Relaxed surfaces of CsMo3Cl7 (P-31c)

Miller indices refer to the conventional cell with roughly a = 9.8 Å, c = 14.1 Å. A slab's termination, or an adsorbate's site, needn't be the most stable one. Unless it was free, the lattice is the bulk crystal's, which may come from another functional.

A (2-1-12) slab (84 Cl, 12 Cs and 36 Mo atoms), relaxed in r2SCAN+rVV10 with the first 50 atoms held:
132
Lattice="16.9145 0 0 0 17.1456 0 0 0 30.3064" pbc="T T F"
Cl 5.509 4.732 12.731
Cl 2.949 13.305 12.731
Cs 8.457 3.011 13.146
Cs 0 11.583 13.146
Cl 14.095 3.427 13.435
Cl 11.276 12 13.435
Cl 11.406 1.289 13.562
Cl 13.966 9.862 13.562
Cl 16.585 1.092 13.847
Cl 8.787 9.665 13.847
Mo 12.801 5.471 13.927
Mo 15.401 5.46 13.942
Mo 9.971 14.033 13.942
Mo 12.571 14.044 13.927
Cl 5.838 0.964 14.031
Cl 2.619 9.537 14.031
Cl 5.678 7.902 14.09
Cl 2.78 16.474 14.09
Mo 14.085 7.63 14.521
Cl 16.563 7.594 14.534
Cl 8.809 16.167 14.534
Mo 11.287 16.203 14.521
Cl 11.588 7.555 14.59
Cl 13.783 16.128 14.59
Cs 2.819 5.906 15.153
Cs 5.638 14.479 15.153
Cl 11.588 4.258 15.716
Cl 13.783 12.831 15.716
Mo 14.085 4.183 15.785
Cl 16.563 4.219 15.773
Cl 8.809 12.792 15.773
Mo 11.287 12.756 15.785
Cl 5.678 3.911 16.217
Cl 2.78 12.484 16.217
Cl 2.619 2.276 16.275
Cl 5.838 10.849 16.275
Mo 12.801 6.342 16.38
Mo 15.401 6.353 16.364
Mo 9.971 14.925 16.364
Mo 12.571 14.915 16.38
Cl 8.787 2.148 16.46
Cl 16.585 10.721 16.46
Cl 13.966 1.951 16.744
Cl 11.406 10.524 16.744
Cl 14.095 8.386 16.871
Cl 11.276 16.958 16.871
Cs 0 0.229 17.16
Cs 8.457 8.802 17.16
Cl 5.509 7.081 17.575
Cl 2.949 15.654 17.575
Cl 2.758 0.91 8.205
Cl 5.687 9.435 8.191
Cl 5.811 16.328 8.231
Cl 2.686 7.657 8.296
Cl 8.864 7.689 8.517
Cl 16.482 16.299 8.544
Cs 8.196 14.275 9.108
Cl 5.687 6.166 9.423
Cl 2.769 14.784 9.402
Cl 5.491 12.638 9.591
Cl 2.85 4.081 9.688
Mo 4.343 8.207 9.891
Mo 6.955 8.221 9.93
Mo 1.49 16.831 9.936
Mo 4.095 16.83 9.894
Cl 5.316 1.758 10.54
Mo 2.824 1.861 10.507
Cl 3.131 10.292 10.528
Mo 5.612 10.385 10.488
Cl 8.111 10.385 10.521
Cl 0.348 1.827 10.551
Cs 11.108 8.478 11.185
Cs 14.317 0.12 11.252
Cl 3.137 7.02 11.706
Cl 5.329 15.613 11.689
Mo 5.62 6.957 11.77
Cl 8.095 6.967 11.804
Cl 0.36 15.55 11.8
Mo 2.832 15.546 11.762
Cl 11.111 5.018 12.209
Cl 14.128 6.695 12.2
Cl 14.243 13.622 12.21
Cl 11.24 15.272 12.191
Mo 4.12 0.555 12.349
Mo 4.328 9.106 12.343
Mo 6.924 9.129 12.345
Mo 1.527 0.568 12.353
Cl 0.265 4.925 12.441
Cl 8.183 13.501 12.402
Cl 5.62 11.162 12.841
Cl 2.829 2.591 12.871
Cl 2.829 9.221 17.435
Cl 5.62 0.651 17.466
Cl 0.265 6.888 17.865
Cl 8.183 15.457 17.904
Mo 4.328 2.706 17.963
Mo 6.924 2.684 17.961
Mo 1.527 11.245 17.953
Mo 4.12 11.258 17.958
Cl 14.128 5.117 18.106
Cl 11.111 6.795 18.098
Cl 11.24 13.686 18.115
Cl 14.243 15.336 18.096
Cl 8.095 4.846 18.502
Mo 5.62 4.856 18.536
Cl 0.36 13.409 18.507
Mo 2.832 13.412 18.545
Cl 3.137 4.792 18.6
Cl 5.329 13.345 18.618
Cs 11.108 3.335 19.121
Cs 14.317 11.693 19.054
Mo 5.612 1.428 19.819
Cl 8.111 1.428 19.786
Cl 3.131 1.52 19.779
Cl 0.348 9.985 19.756
Mo 2.824 9.952 19.799
Cl 5.316 10.055 19.767
Mo 4.343 3.606 20.416
Mo 6.955 3.592 20.377
Mo 1.49 12.127 20.371
Mo 4.095 12.128 20.413
Cl 2.85 7.732 20.618
Cl 5.491 16.321 20.715
Cl 5.687 5.647 20.883
Cl 2.769 14.174 20.905
Cs 8.196 14.684 21.199
Cl 8.864 4.124 21.79
Cl 16.482 12.659 21.762
Cl 2.686 4.155 22.011
Cl 5.687 2.378 22.115
Cl 2.758 10.902 22.101
Cl 5.811 12.631 22.075

A (11-22) slab (84 Cl, 12 Cs and 36 Mo atoms), relaxed in r2SCAN+rVV10 with the first 66 atoms held:
132
Lattice="16.9145 0 0 0 17.1456 0 0 0 32.9317" pbc="T T F"
Cl 2.819 3.198 14.17
Cl 5.326 5.625 14.194
Cl 0.351 5.664 14.25
Cl 2.78 8.163 14.224
Cl 5.638 11.771 14.17
Cl 3.131 14.198 14.194
Cl 8.106 14.237 14.25
Cl 5.678 16.736 14.224
Mo 2.83 5.663 14.288
Mo 5.627 14.236 14.288
Cs 8.457 2.781 14.459
Cs 0 11.354 14.459
Mo 11.287 8.472 14.63
Mo 14.085 17.044 14.63
Cl 14.095 2.364 14.748
Cl 11.237 5.972 14.694
Cl 8.809 8.471 14.668
Cl 13.783 8.51 14.724
Cl 11.276 10.937 14.748
Cl 14.135 14.545 14.694
Cl 16.563 17.044 14.668
Cl 11.588 17.082 14.724
Cl 5.509 2.566 16.217
Cl 14.295 5.453 16.246
Cl 2.949 11.138 16.217
Cl 11.076 14.025 16.246
Cl 8.128 5.58 16.43
Mo 12.571 7.157 16.443
Cl 0.33 14.153 16.43
Mo 12.801 15.73 16.443
Mo 12.801 1.187 16.489
Mo 15.401 1.176 16.473
Cl 0.33 2.763 16.501
Mo 9.971 7.167 16.458
Cs 5.638 8.458 16.466
Mo 9.971 9.749 16.473
Mo 12.571 9.759 16.489
Cl 8.128 11.336 16.501
Mo 15.401 15.74 16.458
Cs 2.819 17.031 16.466
Cl 11.076 2.891 16.686
Cl 2.949 5.778 16.715
Cl 14.295 11.464 16.686
Cl 5.509 14.35 16.715
Cl 14.135 2.371 18.238
Cl 11.276 5.979 18.184
Cl 13.783 8.407 18.207
Cl 11.237 10.944 18.238
Cl 14.095 14.552 18.184
Cl 11.588 16.979 18.207
Cl 8.809 8.445 18.263
Mo 11.287 8.445 18.301
Mo 14.085 17.017 18.301
Cl 16.563 17.018 18.263
Cs 0 5.562 18.473
Cs 8.457 14.135 18.473
Mo 5.627 2.68 18.644
Mo 2.83 11.253 18.644
Cl 5.678 0.18 18.708
Cl 3.131 2.718 18.738
Cl 8.106 2.679 18.682
Cl 2.78 8.753 18.708
Cl 0.351 11.252 18.682
Cl 5.326 11.291 18.738
Cl 5.638 5.146 18.761
Cl 2.819 13.718 18.761
Cl 2.86 5.72 8.227
Cl 5.597 14.293 8.227
Mo 2.828 5.703 10.608
Mo 5.629 14.276 10.608
Cs 0.056 0.033 10.681
Cl 2.797 3.206 10.671
Cl 0.341 5.697 10.654
Cl 5.326 5.733 10.704
Cl 2.818 8.177 10.736
Cs 8.401 8.606 10.681
Cl 5.66 11.779 10.671
Cl 3.131 14.306 10.704
Cl 8.116 14.27 10.654
Cl 5.64 16.75 10.736
Cl 11.434 8.315 12.157
Cl 13.937 16.888 12.157
Cl 5.854 2.696 12.309
Cl 2.603 11.268 12.309
Cl 16.529 2.82 12.373
Mo 1.52 4.388 12.438
Mo 4.119 4.375 12.431
Cl 8.843 11.393 12.373
Mo 4.339 12.948 12.431
Mo 6.937 12.96 12.438
Mo 1.513 6.969 12.461
Mo 4.109 6.977 12.478
Cl 16.533 8.539 12.455
Mo 4.348 15.549 12.478
Mo 6.944 15.542 12.461
Cl 8.839 17.112 12.455
Cl 2.627 0.133 12.67
Cs 14.248 5.704 12.672
Cl 5.83 8.706 12.67
Cs 11.123 14.277 12.672
Cl 5.866 8.266 20.213
Cl 2.591 16.839 20.213
Cl 16.521 8.366 20.431
Cl 8.851 16.939 20.431
Mo 4.33 1.364 20.454
Mo 6.932 1.373 20.477
Cs 11.053 2.617 20.525
Mo 4.336 3.967 20.503
Mo 6.938 3.956 20.502
Cl 8.83 5.497 20.501
Mo 1.525 9.945 20.477
Mo 4.127 9.937 20.454
Cs 14.319 11.19 20.525
Mo 1.52 12.529 20.502
Mo 4.121 12.54 20.503
Cl 16.542 14.07 20.501
Cl 2.597 5.661 20.552
Cl 5.86 14.234 20.552
Cl 11.449 8.538 20.674
Cl 13.923 17.111 20.674
Cl 5.621 0.162 22.188
Cl 3.133 2.624 22.209
Cl 5.649 5.128 22.249
Cl 2.836 8.735 22.188
Cl 5.324 11.197 22.209
Cl 2.808 13.7 22.249
Mo 5.611 2.64 22.327
Cl 8.096 2.632 22.291
Cl 0.361 11.205 22.291
Mo 2.846 11.213 22.327
Cl 5.58 2.612 24.689
Cl 2.877 11.185 24.689

A (2-1-11) slab (84 Cl, 12 Cs and 36 Mo atoms), relaxed in r2SCAN+rVV10 with the first 75 atoms held:
132
Lattice="16.9145 0 0 8.4573 14.9146 0 0 0 34.0192" pbc="T T F"
Cl 11.237 0.095 12.804
Cl 11.406 3.513 13.259
Cl 22.753 13.45 13.3
Cs 19.734 8.388 13.549
Cl 16.585 13.377 13.512
Cl 16.585 3.4 13.586
Cl 5.838 3.327 13.799
Cl 11.406 13.263 13.839
Cl 2.78 1.767 14.295
Cl 11.588 6.952 14.535
Cl 14.095 11.239 14.537
Mo 14.085 6.899 14.622
Cl 16.563 6.93 14.6
Mo 12.801 9.138 14.613
Mo 15.401 9.144 14.596
Cs 8.457 11.717 14.703
Cl 8.809 1.59 14.806
Mo 11.287 1.622 14.784
Mo 18.428 14.291 14.81
Mo 21.028 14.297 14.792
Cl 13.783 1.568 14.87
Cl 19.734 12.196 14.869
Cl 5.678 6.753 15.111
Cl 19.534 5.194 15.607
Cl 22.423 10.171 15.566
Cl 8.787 5.12 15.819
Cs 5.638 0.132 15.856
Cl 17.244 10.058 15.893
Cl 13.966 5.007 16.146
Cl 11.076 9.985 16.105
Cl 14.135 8.425 16.602
Cl 11.276 2.982 16.844
Cl 22.241 13.61 16.842
Mo 9.971 0.888 16.902
Mo 12.571 0.881 16.92
Cl 17.266 13.588 16.907
Mo 19.744 13.557 16.929
Cs 16.915 3.461 17.01
Mo 4.344 6.04 17.099
Mo 6.944 6.034 17.117
Cl 8.106 8.248 17.112
Mo 5.627 8.28 17.091
Cl 5.638 3.94 17.176
Cl 20.046 8.226 17.177
Cl 11.237 13.411 17.417
Cl 2.949 1.915 17.873
Cl 14.295 11.852 17.914
Cl 8.128 11.778 18.126
Cl 8.128 1.802 18.2
Cs 11.276 6.79 18.163
Cl 14.295 1.728 18.412
Cl 19.863 11.665 18.453
Cl 11.237 0.169 18.909
Cl 3.131 5.354 19.149
Mo 5.627 5.3 19.236
Cl 8.106 5.331 19.214
Mo 4.344 7.539 19.227
Mo 6.944 7.546 19.209
Cl 5.638 9.64 19.151
Cs 16.915 10.119 19.316
Mo 2.83 0.023 19.397
Mo 9.971 12.692 19.424
Mo 12.571 12.698 19.406
Cl 8.809 14.906 19.419
Cl 11.276 10.598 19.482
Cl 13.783 14.884 19.484
Cl 14.135 5.154 19.724
Cl 11.076 3.595 20.221
Cl 13.966 8.573 20.18
Cl 17.244 3.522 20.433
Cl 8.787 8.46 20.507
Cs 22.553 13.448 20.47
Cl 19.534 8.386 20.719
Cl 5.509 3.408 20.76
Cl 5.678 6.827 21.215
Cl 2.765 1.732 8.206
Cl 5.792 0.035 8.691
Cl 19.863 5.204 8.82
Cl 16.484 0.151 8.992
Mo 1.487 1.017 10.199
Mo 4.09 0.977 10.163
Cl 5.346 3.138 10.241
Mo 2.845 3.252 10.175
Cl 17.286 3.257 10.217
Cs 16.679 13.322 10.172
Cl 11.204 13.802 10.231
Cl 14.114 8.358 10.506
Cl 13.965 11.808 11.013
Cl 11.086 6.649 11.052
Cl 17.261 6.779 11.214
Cs 14.278 1.856 11.406
Cl 5.318 0.279 12.216
Mo 2.82 0.248 12.306
Cl 0.351 0.288 12.329
Mo 1.53 2.507 12.296
Mo 4.124 2.467 12.297
Cl 2.869 4.598 12.258
Cs 8.49 5.053 12.511
Cl 14.118 5.534 12.537
Mo 12.8 7.631 12.484
Mo 15.407 7.642 12.496
Cl 11.589 9.804 12.548
Mo 14.076 9.88 12.478
Cl 16.571 9.871 12.499
Cl 2.801 1.386 21.479
Mo 11.288 11.943 21.546
Cl 8.8 11.979 21.498
Cl 13.781 12.026 21.466
Mo 9.964 14.19 21.524
Mo 12.571 14.2 21.537
Mo 15.382 4.418 21.742
Mo 12.792 4.465 21.741
Cl 16.572 6.635 21.695
Mo 14.095 6.675 21.726
Cs 8.431 2.113 21.755
Cl 14.04 2.323 21.778
Cl 11.609 6.65 21.8
Cl 16.567 0.147 22.788
Cs 19.54 5.14 22.764
Cl 5.847 0.269 22.941
Cl 11.314 10.031 22.934
Cl 11.258 13.476 23.507
Cl 16.542 3.671 23.818
Cl 11.564 3.795 23.789
Mo 15.425 5.916 23.834
Cl 14.171 8.049 23.783
Mo 14.064 3.683 23.865
Mo 12.816 5.967 23.871
Cl 17.339 6.792 25.041
Cl 13.955 1.735 25.217
Cl 11.162 6.923 25.262
Cl 14.15 5.205 25.823
